Relaxed structures from a DFT study of these cases:
- W on Ga's site with added H near the interface of amorphous HfO2 on amorphous InGaZnO4
- W on Ga's site near the interface of amorphous HfO2 on amorphous InGaZnO4

They can include metastable forms and reference structures, such as a clean host or a free molecule. Learned potentials proposed many of the starting structures, and made any amorphous part.

A periodic cell (Ga19HHf40In20O160WZn20, charge +4), relaxed in r2SCAN:
261
Lattice="11 0 0 0 11 0 0 0 26.3517" pbc="T T T"
O 7.818 1.038 0.089
O 5.983 8.417 0.153
In 1.677 9.336 0.233
O 5.144 0.101 0.486
O 4.337 5.703 0.456
Ga 0.853 4.351 0.735
O 3.379 8.28 0.692
In 9.484 2.181 0.848
O 10.374 5.632 0.919
Zn 5.183 2.03 0.98
O 0.17 7.983 1.165
Zn 6.912 7.505 1.606
O 7.598 9.777 1.58
O 7.136 5.453 1.684
In 4.812 9.569 1.827
In 1.863 1.075 1.866
In 9.662 9.534 1.869
O 0.71 10.309 1.903
O 0.736 2.861 2
Zn 7.219 0.601 2.079
O 1.788 5.364 2.075
O 3.625 2.203 2.213
Ga 8.957 5.548 2.212
In 3.584 6.613 2.172
O 6.54 2.425 2.383
O 8.711 7.456 2.359
Ga 0.617 6.809 2.534
O 9.223 3.736 2.611
O 9.186 0.963 2.685
Zn 6.098 4.224 2.791
O 5.287 7.744 2.836
O 3.202 10.501 2.84
Zn 2.917 3.809 2.947
O 1.984 7.834 3.205
O 4.504 4.902 3.543
Ga 1.657 9.652 3.549
O 5.829 10.86 3.455
Zn 4.25 1.011 3.683
Zn 8.141 2.517 3.733
O 10.429 6.005 3.741
In 0.083 3.902 3.76
O 10.203 9.294 3.996
O 1.204 0.641 4.095
In 9.002 7.634 4.541
In 10.171 0.408 4.552
O 7.63 5.986 4.632
O 1.952 3.928 4.676
In 5.708 7.031 4.742
Ga 6.791 10.319 4.885
O 6.894 3.228 5.057
O 3.625 6.685 5.126
O 10.173 2.664 5.156
O 7.156 8.578 5.154
O 8.185 0.535 5.287
O 3.793 1.819 5.42
O 2.028 9.466 5.434
In 3.636 4.637 5.646
In 2.016 0.695 6.02
Zn 5.564 2.119 5.958
Ga 7.276 4.767 5.959
Ga 2.902 7.997 6.094
O 5.971 0.071 6.409
O 5.597 5.449 6.434
O 10.923 10.807 6.537
Zn 0.363 8.913 6.728
Ga 10.695 3.113 6.842
O 9.633 7.766 6.845
O 4.605 8.45 6.832
Ga 7.884 0.988 7.054
O 0.153 4.824 7.372
O 8.395 4.945 7.439
O 1.671 7.494 7.372
Ga 4.763 10.16 7.401
O 1.06 1.996 7.537
O 6.643 2.298 7.617
Ga 9.855 6.09 7.619
Zn 5.399 6.907 7.734
O 3.05 10.797 7.687
O 9.303 2.209 7.755
O 3.233 4.351 7.794
Zn 1.8 5.708 8.108
O 8.461 10.717 8.29
In 10.509 0.549 8.475
In 8.441 8.707 8.538
Zn 2.327 2.749 8.719
O 6.991 7.37 8.73
In 7.947 3.452 8.935
O 0.578 9.636 8.948
O 5.397 10.577 9.112
Zn 5.747 1.492 9.157
Ga 2.36 9.995 9.196
Ga 4.432 4.411 9.438
O 4.516 6.301 9.372
O 10.209 6.767 9.392
O 4.168 2.514 9.459
O 3.689 8.787 9.816
O 6.282 4.438 9.977
O 2.118 5.598 10.066
Ga 10.971 8.403 10.228
O 7.266 1.844 10.285
O 10.281 1.001 10.478
O 2.724 0.059 10.643
O 1.648 2.679 10.638
O 9.083 3.952 10.6
In 6.392 6.553 10.563
Ga 3.129 7.088 10.569
O 9.262 9.067 10.566
Ga 9.682 5.674 10.827
W 4.886 9.956 10.847
O 1.511 8.03 11.132
O 6.275 8.92 11.133
In 8.458 0.426 11.261
In 3.523 1.9 11.434
Ga 1.742 4.369 11.419
Zn 0.893 0.608 11.507
O 5.258 0.57 11.545
O 3.763 4.099 11.53
O 8.225 6.484 11.581
Zn 6.895 3.198 11.732
O 0.05 5.077 11.901
O 4.583 6.858 11.908
In 9.898 3.12 12.433
O 3.991 9.451 12.538
O 0.373 10.002 12.548
In 8.69 8.445 12.677
O 8.131 2.039 12.835
Ga 4.489 5.222 12.788
H 3.654 10.329 12.846
O 6.173 4.45 13.013
Ga 1.128 8.389 13.029
O 8.168 10.444 13.039
O 0.255 1.717 13.123
O 3.027 0.975 13.345
O 1.741 4.08 13.347
O 10.477 7.448 13.257
O 2.041 6.791 13.513
Zn 5.364 8.114 13.472
Zn 7.708 5.728 13.595
O 7.131 7.578 13.671
O 9.452 4.598 13.882
Zn 10.731 10.941 14.045
Hf 0.307 5.672 14.056
Hf 1.892 2.383 14.326
O 4.239 5.551 14.575
Hf 7.773 0.953 14.697
O 1.795 8.88 14.846
Zn 2.819 10.553 14.793
O 6.05 2.298 15.086
O 4.607 8.286 15.198
O 9.431 0.068 15.398
Hf 5.538 4.207 15.39
Hf 2.958 7.11 15.355
O 7.227 5.205 15.49
O 1.071 0.278 15.615
O 8.847 2.456 15.711
O 3.401 2.846 15.697
O 0.654 2.825 15.766
O 1.67 5.512 15.816
O 10.227 6.045 15.766
O 6.504 10.858 15.814
Hf 9.026 4.433 16.126
O 3.976 10.674 16.253
Hf 4.877 1.374 16.547
Hf 10.417 1.411 16.735
Hf 5.656 9.181 16.752
Hf 0.993 9.58 16.896
O 7.307 8.07 16.987
O 2.151 7.764 17.147
O 10.555 8.142 17.224
O 5.388 4.31 17.329
Hf 1.941 3.429 17.36
Hf 0.48 6.312 17.419
O 10.754 4.213 17.5
O 4.835 7.427 17.766
O 10.446 10.621 17.842
O 8.181 4.763 17.889
O 5.971 1.513 18.132
Hf 6.579 6.191 18.147
O 3.516 2.318 18.209
Hf 8.841 8.73 18.215
O 1.056 1.885 18.261
O 9.322 1.98 18.331
O 2.22 10.194 18.273
O 2.01 5.144 18.519
O 5.109 9.876 18.635
O 7.896 10.428 18.665
Hf 3.451 8.491 19.038
Hf 5.209 3.264 19.218
Hf 9.749 3.827 19.283
O 10.499 6.043 19.271
O 7.956 7.2 19.257
Hf 2.538 0.824 19.611
Hf 9.537 0.442 19.672
O 5.686 5.369 19.692
O 1.578 7.78 19.722
Hf 6.25 0.215 19.852
O 9.884 8.859 20.007
O 6.798 2.584 20.246
O 4.51 1.286 20.353
Hf 1.306 5.768 20.38
O 0.431 0.19 20.534
O 8.534 4.804 20.493
O 0.393 3.982 20.623
O 2.929 9.969 20.593
O 4.188 7.623 20.675
O 9.613 2.243 20.78
O 4.088 3.839 20.797
Hf 9.178 6.696 20.913
O 8.036 0.197 21.02
Hf 0.684 9.144 21.063
O 2.21 1.975 21.289
O 5.93 9.904 21.51
Hf 4.597 5.735 21.609
O 0.082 6.967 21.746
Hf 7.531 3.584 21.809
Hf 0.33 2.222 21.851
O 7.874 7.819 21.919
O 2.475 5.92 21.983
Hf 4.067 2.34 22.316
O 6.435 5.224 22.282
Hf 4.096 9.228 22.268
Hf 7.835 9.772 22.46
O 2.001 8.683 22.588
O 10.043 9.556 22.575
O 3.966 0.234 22.838
O 8.863 5.546 22.848
O 6.098 2.442 22.903
O 5.013 7.393 23.109
O 4.081 4.294 23.212
O 8.664 2.856 23.33
O 0.565 0.811 23.441
O 0.362 3.398 23.493
Hf 1.477 6.95 23.453
Hf 7.193 6.705 23.577
O 8.469 0.074 24.065
O 7.189 8.732 24.168
O 3.204 2.126 24.291
Hf 9.647 4.405 24.368
Hf 10.365 10.42 24.387
O 3.882 9.274 24.519
O 6.073 0.282 24.57
Hf 7.232 1.99 24.606
O 0.04 6.019 24.595
O 2.899 6.346 24.719
Hf 4.076 0.247 24.865
O 5.833 5.837 24.899
O 0.565 8.625 24.903
Hf 1.157 2.085 24.98
Hf 3.959 4.351 25.177
O 8.461 6.325 25.266
Hf 4.525 7.432 25.311
O 5.529 3.061 25.722
O 8.214 3.581 25.682
Hf 7.231 10.018 25.814
O 10.757 0.821 25.926
O 10.728 3.368 25.927
Hf 10.123 7.269 25.879
O 9.263 9.24 25.945
O 2.231 3.692 26.03
O 2.337 0.392 26.129
Zn 6.833 4.841 26.228

A periodic cell (Ga19HHf40In20O160WZn20, charge +4), relaxed in r2SCAN:
261
Lattice="11 0 0 0 11 0 0 0 26.3517" pbc="T T T"
O 7.838 1.024 0.101
O 6.009 8.354 0.155
In 1.679 9.255 0.29
O 4.364 5.658 0.439
O 5.179 0.019 0.495
Ga 0.782 4.319 0.713
O 3.407 8.22 0.693
O 10.265 5.54 0.821
In 9.511 2.09 0.928
Zn 5.201 1.967 0.973
O 0.15 7.885 1.17
Zn 6.898 7.435 1.622
O 7.609 9.748 1.565
O 7.125 5.389 1.671
In 1.837 1.012 1.901
In 9.653 9.437 1.904
In 4.824 9.512 1.864
O 0.697 10.231 1.926
O 0.673 2.795 1.962
O 1.758 5.353 2.001
Zn 7.22 0.535 2.141
O 3.604 2.145 2.153
Ga 8.946 5.492 2.21
In 3.604 6.55 2.187
O 6.487 2.33 2.445
O 8.688 7.404 2.372
O 9.173 3.667 2.623
Ga 0.641 6.781 2.579
O 9.164 0.897 2.748
Zn 2.88 3.759 2.841
Zn 6.109 4.159 2.807
O 5.303 7.686 2.849
O 3.207 10.474 2.823
O 2 7.818 3.205
O 4.467 4.829 3.469
O 5.824 10.775 3.519
Zn 4.295 1.008 3.648
Ga 1.686 9.633 3.589
O 10.414 5.934 3.692
Zn 8.127 2.449 3.818
In 0.034 3.818 3.76
O 10.203 9.216 4.023
O 1.186 0.594 4.101
O 1.921 3.864 4.544
In 10.142 0.329 4.6
O 7.635 5.906 4.634
In 8.991 7.563 4.567
In 5.716 7.006 4.79
Ga 6.734 10.258 4.996
O 6.85 3.144 5.111
O 3.626 6.659 5.055
O 10.123 2.572 5.15
O 7.161 8.52 5.187
O 8.144 0.457 5.365
O 3.808 1.803 5.367
In 3.606 4.574 5.542
O 2.122 9.483 5.452
In 2.046 0.707 6.024
Ga 7.242 4.7 5.976
Zn 5.507 2.072 6.084
Ga 2.941 7.96 6.077
O 5.573 5.421 6.384
O 10.931 10.757 6.529
O 5.967 10.938 6.59
Zn 0.371 8.865 6.7
Ga 10.648 3.038 6.84
O 9.601 7.704 6.805
O 4.645 8.361 6.864
Ga 7.804 0.894 7.137
O 0.043 4.792 7.196
O 1.627 7.43 7.247
O 3.105 4.255 7.533
O 8.333 4.822 7.471
O 1.048 1.982 7.579
Ga 9.756 6.019 7.596
Ga 4.739 10.028 7.617
O 6.569 2.213 7.723
O 3.11 10.94 7.727
O 9.263 2.117 7.757
Zn 5.361 6.742 7.798
Zn 1.742 5.588 7.852
O 8.453 10.65 8.376
In 10.537 0.527 8.465
In 8.401 8.628 8.488
O 7.105 7.129 8.627
Zn 2.402 2.867 8.719
O 0.599 9.634 8.881
In 7.966 3.335 9
Ga 2.357 10.101 9.183
Zn 5.646 1.422 9.277
O 10.176 6.752 9.324
O 3.553 8.707 9.4
O 5.228 10.525 9.407
O 4.623 6.188 9.511
O 4.208 2.623 9.708
O 1.938 5.598 9.807
Ga 4.623 4.409 10.075
Ga 10.974 8.353 10.088
Ga 2.948 7.08 10.207
O 7.271 1.67 10.281
O 6.492 4.309 10.293
O 10.299 0.963 10.497
O 9.328 3.934 10.452
O 9.303 9.069 10.502
In 6.688 6.482 10.582
O 1.755 2.712 10.658
Ga 9.848 5.657 10.829
O 2.571 10.909 10.81
O 6.469 8.667 10.87
W 4.848 9.355 10.939
In 8.452 0.185 11.071
O 1.436 8.003 11.093
Ga 1.833 4.415 11.362
Zn 0.781 0.312 11.589
In 3.41 1.698 11.595
O 3.647 4.772 11.645
O 8.508 6.542 11.697
O 3.995 7.891 11.667
Zn 6.843 2.981 11.805
O 0.201 5.066 11.892
In 10.04 2.982 12.22
O 5.835 6.149 12.417
O 5.002 10.367 12.379
O 5.122 2.463 12.487
In 9.166 8.492 12.721
O 0.121 9.752 12.669
O 8.212 2.068 12.818
O 8.038 10.41 12.919
Ga 4.126 6.023 12.958
Ga 1.316 8.279 13.035
O 0.214 1.517 13.091
O 10.797 7.259 13.308
H 5.175 2.218 13.431
O 1.798 3.89 13.393
O 2.91 0.865 13.495
Zn 7.39 6.228 13.532
O 2.461 6.744 13.512
Zn 6.408 9.339 13.845
O 10.008 4.168 13.971
O 7.706 7.974 14.048
Hf 0.526 5.519 14.065
Zn 10.739 10.854 14.161
O 7.346 4.529 14.321
Hf 1.704 2.2 14.425
Zn 3.417 10.265 14.468
Hf 7.733 1.108 14.595
O 4.447 5.665 14.821
O 1.931 8.889 14.814
O 4.667 8.617 14.893
O 5.899 2.302 15.1
O 9.321 0.176 15.358
O 6.523 10.663 15.363
Hf 5.736 4.324 15.536
O 10.194 6.092 15.582
Hf 3.193 7.243 15.602
O 0.942 0.362 15.684
Hf 8.937 4.499 15.681
O 8.641 2.495 15.838
O 3.124 2.724 15.783
O 1.706 5.703 15.845
O 0.544 2.903 15.963
O 3.969 10.77 16.286
Hf 4.655 1.583 16.616
O 7.162 5.283 16.745
Hf 5.585 9.377 16.695
Hf 10.239 1.472 16.761
Hf 1.01 9.685 16.879
O 7.21 8.27 17.087
O 2.155 7.92 17.243
O 10.539 8.191 17.166
O 5.008 3.768 17.282
Hf 0.277 6.285 17.3
O 4.667 7.457 17.338
Hf 1.976 3.38 17.416
O 10.081 4.458 17.442
O 10.407 10.664 17.832
O 5.855 1.341 18.134
Hf 6.433 6.506 18.151
Hf 8.864 8.81 18.202
O 3.338 2.143 18.34
O 2.155 10.328 18.326
O 9.205 1.947 18.426
O 0.751 2.266 18.511
O 1.81 5.122 18.452
O 5.107 9.751 18.669
O 7.878 10.476 18.683
Hf 3.359 8.561 19.024
O 8.032 7.171 19.192
Hf 5.196 3.155 19.262
Hf 10.062 3.645 19.316
O 10.536 6.094 19.297
O 5.642 5.268 19.483
Hf 9.555 0.393 19.742
Hf 2.54 0.778 19.794
O 1.546 7.865 19.804
Hf 6.268 0.176 19.884
O 9.86 9.081 19.983
O 6.803 2.471 20.24
O 8.547 4.611 20.2
O 4.52 1.252 20.437
Hf 1.32 5.852 20.359
O 4.207 7.458 20.453
O 0.5 0.181 20.608
O 3.036 9.94 20.614
O 4.076 3.8 20.803
O 0.445 4.045 20.796
O 9.682 2.187 20.86
Hf 9.169 6.467 20.866
O 8.037 0.166 21.078
Hf 0.602 9.136 21.149
O 2.243 1.974 21.43
Hf 4.595 5.687 21.548
O 5.954 9.807 21.505
O 0.036 6.958 21.745
Hf 7.65 3.499 21.755
O 7.977 7.727 21.889
Hf 0.365 2.216 21.975
O 2.491 5.93 21.976
O 6.475 5.175 22.119
Hf 4.129 9.206 22.301
Hf 4.118 2.33 22.375
Hf 7.872 9.679 22.463
O 2.02 8.661 22.598
O 10.059 9.505 22.622
O 8.869 5.306 22.671
O 3.995 0.189 22.874
O 6.175 2.45 22.895
O 5.016 7.323 23.01
O 4.106 4.269 23.216
O 8.756 2.745 23.324
O 0.568 0.765 23.506
Hf 7.172 6.629 23.492
Hf 1.498 6.917 23.458
O 0.438 3.371 23.585
O 7.134 8.666 24.128
O 8.467 10.988 24.091
O 3.242 2.092 24.345
Hf 9.643 4.357 24.377
O 3.946 9.215 24.508
Hf 10.364 10.366 24.458
O 6.079 0.278 24.589
Hf 7.286 1.955 24.596
O 0.058 5.964 24.567
O 2.915 6.315 24.719
Hf 4.09 0.195 24.904
O 5.845 5.802 24.853
O 0.578 8.574 24.93
Hf 1.172 2.014 25.052
O 8.508 6.277 25.067
Hf 3.927 4.306 25.183
Hf 4.559 7.381 25.317
O 8.154 3.597 25.603
O 5.512 3.045 25.748
Hf 10.119 7.208 25.847
Hf 7.223 9.979 25.815
O 10.669 3.263 25.929
O 9.242 9.156 25.935
O 10.774 0.724 25.991
O 2.189 3.671 26.037
O 2.349 0.318 26.146
Zn 6.735 4.759 26.239

A periodic cell (Ga19HHf40In20O160WZn20, charge +3, net moment 1 μB), relaxed in r2SCAN:
261
Lattice="11 0 0 0 11 0 0 0 26.3517" pbc="T T T"
O 7.848 1.027 0.089
O 6.017 8.342 0.152
In 1.687 9.245 0.29
O 4.363 5.652 0.433
O 5.182 0.009 0.489
Ga 0.775 4.309 0.709
O 3.414 8.209 0.688
O 10.256 5.527 0.804
In 9.517 2.076 0.942
Zn 5.213 1.963 0.982
O 0.158 7.874 1.161
Zn 6.897 7.416 1.626
O 7.607 9.753 1.556
O 7.119 5.371 1.694
In 1.839 1 1.905
In 9.653 9.436 1.901
In 4.83 9.505 1.865
O 0.7 10.222 1.912
O 0.67 2.78 1.952
O 1.759 5.342 1.99
O 3.607 2.128 2.149
Zn 7.224 0.53 2.155
Ga 8.945 5.481 2.205
In 3.614 6.535 2.196
O 6.509 2.323 2.431
O 8.695 7.401 2.352
O 9.177 3.651 2.618
Ga 0.647 6.771 2.57
O 9.176 0.87 2.745
Zn 2.892 3.744 2.843
O 5.308 7.684 2.849
O 3.204 10.455 2.821
Zn 6.149 4.139 2.908
O 2.003 7.81 3.193
O 4.463 4.822 3.464
O 5.824 10.764 3.523
Ga 1.675 9.62 3.591
Zn 4.287 0.986 3.653
O 10.413 5.92 3.67
Zn 8.155 2.427 3.846
In 0.04 3.81 3.756
O 10.221 9.212 4.004
O 1.188 0.585 4.096
O 1.926 3.86 4.538
In 10.146 0.313 4.608
O 7.622 5.914 4.612
In 9.008 7.553 4.561
In 5.72 7.04 4.808
O 3.625 6.676 5.046
Ga 6.737 10.271 5.01
O 10.111 2.566 5.138
O 6.814 3.186 5.056
O 7.184 8.536 5.189
O 8.138 0.489 5.367
O 3.808 1.785 5.36
In 3.606 4.593 5.539
O 2.109 9.473 5.455
In 2.048 0.7 6.027
Ga 7.238 4.717 5.967
Zn 5.498 2.094 6.08
Ga 2.949 7.965 6.094
O 5.572 5.438 6.38
O 10.919 10.754 6.535
O 5.977 10.944 6.607
Zn 0.376 8.86 6.715
Ga 10.646 3.036 6.831
O 9.633 7.679 6.753
O 4.659 8.37 6.859
Ga 7.799 0.905 7.155
O 0.06 4.787 7.166
O 1.654 7.436 7.283
O 3.116 4.253 7.529
O 8.339 4.819 7.45
O 1.051 1.982 7.572
Ga 9.769 6.009 7.581
Ga 4.753 10.03 7.64
O 6.563 2.241 7.709
O 3.121 10.943 7.731
O 9.265 2.13 7.758
Zn 5.366 6.748 7.808
Zn 1.746 5.58 7.853
In 8.407 8.63 8.414
O 8.428 10.688 8.44
In 10.544 0.543 8.475
O 7.101 7.129 8.631
Zn 2.402 2.867 8.716
O 0.605 9.648 8.885
In 7.962 3.355 9
Ga 2.361 10.114 9.191
Zn 5.643 1.443 9.273
O 10.192 6.728 9.312
O 3.558 8.716 9.407
O 5.224 10.543 9.434
O 4.611 6.201 9.515
O 4.197 2.633 9.71
O 1.943 5.582 9.807
Ga 4.612 4.422 10.07
Ga 10.968 8.342 10.061
Ga 2.937 7.083 10.196
O 7.264 1.691 10.285
O 6.482 4.323 10.293
O 10.281 0.976 10.514
O 9.331 3.937 10.451
O 9.302 9.052 10.507
In 6.699 6.492 10.583
O 1.745 2.707 10.665
Ga 9.853 5.658 10.829
O 2.58 10.9 10.832
O 6.454 8.677 10.889
In 8.417 0.116 10.958
W 4.833 9.361 10.959
O 1.427 7.993 11.086
Ga 1.83 4.413 11.364
Zn 0.768 0.313 11.583
In 3.403 1.703 11.597
O 3.645 4.772 11.653
O 8.514 6.541 11.708
O 3.98 7.891 11.673
Zn 6.829 2.99 11.797
O 0.204 5.074 11.902
In 10.018 2.958 12.207
O 5.838 6.164 12.421
O 4.989 10.349 12.423
O 5.112 2.463 12.489
In 9.174 8.511 12.704
O 0.139 9.755 12.673
O 8.179 2.143 12.863
O 8.042 10.46 12.887
Ga 4.127 6.031 12.953
Ga 1.318 8.277 13.028
O 0.21 1.519 13.103
O 10.797 7.268 13.325
H 5.166 2.224 13.434
O 1.804 3.894 13.404
O 2.912 0.875 13.511
Zn 7.395 6.263 13.532
O 2.463 6.748 13.521
Zn 6.417 9.384 13.806
O 10.02 4.154 13.979
O 7.708 8.015 14.037
Hf 0.521 5.52 14.061
Zn 10.73 10.853 14.155
O 7.351 4.574 14.345
Hf 1.697 2.204 14.425
Zn 3.414 10.265 14.466
Hf 7.73 1.121 14.577
O 4.446 5.667 14.823
O 1.931 8.888 14.827
O 4.662 8.611 14.907
O 5.899 2.32 15.102
O 9.31 0.174 15.35
O 6.507 10.676 15.355
Hf 5.741 4.338 15.545
O 10.191 6.091 15.586
Hf 3.191 7.241 15.602
O 0.931 0.354 15.688
Hf 8.943 4.493 15.679
O 8.637 2.492 15.845
O 3.118 2.718 15.793
O 1.703 5.697 15.848
O 0.542 2.887 15.983
O 3.965 10.772 16.29
Hf 4.658 1.584 16.608
Hf 5.585 9.376 16.677
Hf 10.23 1.455 16.75
O 7.165 5.279 16.774
Hf 1.012 9.677 16.873
O 7.211 8.272 17.088
O 2.156 7.914 17.249
O 10.54 8.187 17.166
O 5 3.774 17.287
Hf 0.278 6.28 17.298
O 4.668 7.454 17.349
Hf 1.975 3.372 17.423
O 10.092 4.456 17.447
O 10.401 10.655 17.831
O 5.857 1.345 18.132
Hf 6.432 6.511 18.159
Hf 8.866 8.811 18.2
O 3.344 2.139 18.341
O 2.151 10.325 18.326
O 9.215 1.944 18.427
O 0.77 2.259 18.545
O 1.812 5.117 18.458
O 5.108 9.753 18.663
O 7.88 10.478 18.681
Hf 3.363 8.565 19.02
O 8.034 7.176 19.197
Hf 5.195 3.154 19.261
Hf 10.067 3.642 19.316
O 10.538 6.096 19.299
O 5.635 5.274 19.493
Hf 9.556 0.391 19.742
Hf 2.532 0.783 19.788
O 1.55 7.863 19.807
Hf 6.266 0.174 19.877
O 9.862 9.082 19.982
O 6.805 2.473 20.237
O 8.549 4.608 20.196
O 4.52 1.251 20.435
Hf 1.32 5.852 20.359
O 4.21 7.469 20.46
O 0.498 0.179 20.609
O 3.033 9.942 20.613
O 4.073 3.797 20.801
O 0.441 4.049 20.803
O 9.679 2.187 20.863
Hf 9.171 6.463 20.867
O 8.036 0.164 21.076
Hf 0.606 9.136 21.147
O 2.242 1.971 21.432
Hf 4.598 5.686 21.544
O 5.954 9.804 21.5
O 0.037 6.957 21.746
Hf 7.655 3.494 21.755
O 7.98 7.723 21.891
Hf 0.364 2.217 21.977
O 2.493 5.93 21.974
O 6.476 5.171 22.118
Hf 4.13 9.201 22.295
Hf 4.119 2.325 22.372
Hf 7.873 9.676 22.46
O 2.022 8.66 22.598
O 10.06 9.501 22.618
O 8.871 5.297 22.667
O 3.998 0.185 22.871
O 6.176 2.449 22.889
O 5.019 7.317 23.008
O 4.107 4.265 23.213
O 8.76 2.739 23.326
O 0.566 0.761 23.502
Hf 7.17 6.626 23.494
Hf 1.497 6.916 23.458
O 0.439 3.368 23.586
O 7.13 8.666 24.123
O 8.468 10.981 24.085
O 3.24 2.088 24.339
Hf 9.636 4.358 24.382
O 3.951 9.211 24.504
Hf 10.363 10.36 24.458
O 6.08 0.281 24.586
Hf 7.285 1.96 24.598
O 0.059 5.96 24.564
O 2.915 6.312 24.714
Hf 4.092 0.191 24.902
O 5.849 5.797 24.855
O 0.58 8.569 24.925
Hf 1.169 2.006 25.051
O 8.511 6.284 25.055
Hf 3.921 4.301 25.18
Hf 4.562 7.376 25.319
O 8.13 3.617 25.585
O 5.501 3.037 25.747
Hf 10.12 7.207 25.845
Hf 7.22 9.98 25.813
O 10.656 3.249 25.926
O 9.243 9.153 25.93
O 10.775 0.713 25.987
O 2.18 3.667 26.027
O 2.35 0.313 26.139
Zn 6.702 4.746 26.269
